Relaxed surfaces of CaRuB (P4/nmm)

Miller indices refer to the conventional cell with roughly a = 4.0 Å, c = 8.0 Å. A slab's termination, or an adsorbate's site, needn't be the most stable one. Unless it was free, the lattice is the bulk crystal's, which may come from another functional.

A (001) slab (2 B, 2 Ca and 2 Ru atoms), relaxed in RPBE:
6
Lattice="3.9823 0 0 0 3.9823 0 0 0 19.6916" pbc="T T F"
Ca 0.996 0.996 7.593
B 2.987 2.987 9.153
Ru 2.987 0.996 9.846
Ru 0.996 2.987 9.846
B 0.996 0.996 10.538
Ca 2.987 2.987 12.099

A (001) slab with CO added as an adsorbate (4 B, 1 C, 4 Ca, 1 O and 4 Ru atoms), relaxed in RPBE with the first 8 atoms held:
14
Lattice="3.9823 3.9823 0 -3.9823 3.9823 0 0 0 19.6916" pbc="T T F"
Ca 0.996 0.996 6.343
Ca 0.996 4.978 6.343
B -0.996 2.987 7.903
B 2.987 2.987 7.903
Ru -0.996 0.996 8.596
Ru -2.987 2.987 8.596
Ru 0.996 2.987 8.596
Ru -0.996 4.978 8.596
B 0.995 4.978 9.24
B -2.985 4.978 9.664
Ca -0.973 3.013 10.964
Ca -0.973 6.941 10.964
C 0.958 0.994 11.278
O -1.92 4.976 12.047

A (001) slab with CO added as an adsorbate (4 B, 1 C, 4 Ca, 1 O and 4 Ru atoms), relaxed in RPBE with the first 8 atoms held:
14
Lattice="3.9823 3.9823 0 -3.9823 3.9823 0 0 0 19.6916" pbc="T T F"
Ca 0.996 0.996 6.343
Ca 0.996 4.978 6.343
B -0.996 2.987 7.903
B 2.987 2.987 7.903
Ru -0.996 0.996 8.596
Ru -2.987 2.987 8.596
Ru 0.996 2.987 8.596
Ru -0.996 4.978 8.596
B 0.991 1 9.315
B 0.989 4.989 9.34
Ca -1.034 3.036 10.902
Ca -0.999 6.898 10.962
C 0.574 5.108 11.895
O 1.101 4.102 12.384

A (001) slab (4 B, 4 Ca and 4 Ru atoms), relaxed in RPBE with the first 8 atoms held:
12
Lattice="3.9823 3.9823 0 -3.9823 3.9823 0 0 0 19.6916" pbc="T T F"
Ca 0.996 0.996 6.343
Ca 0.996 4.978 6.343
B -0.996 2.987 7.903
B 2.987 2.987 7.903
Ru -0.996 0.996 8.596
Ru -2.987 2.987 8.596
Ru 0.996 2.987 8.596
Ru -0.996 4.978 8.596
B 0.996 0.996 9.287
B 0.996 4.978 9.287
Ca -0.996 2.987 10.843
Ca 2.987 2.987 10.843
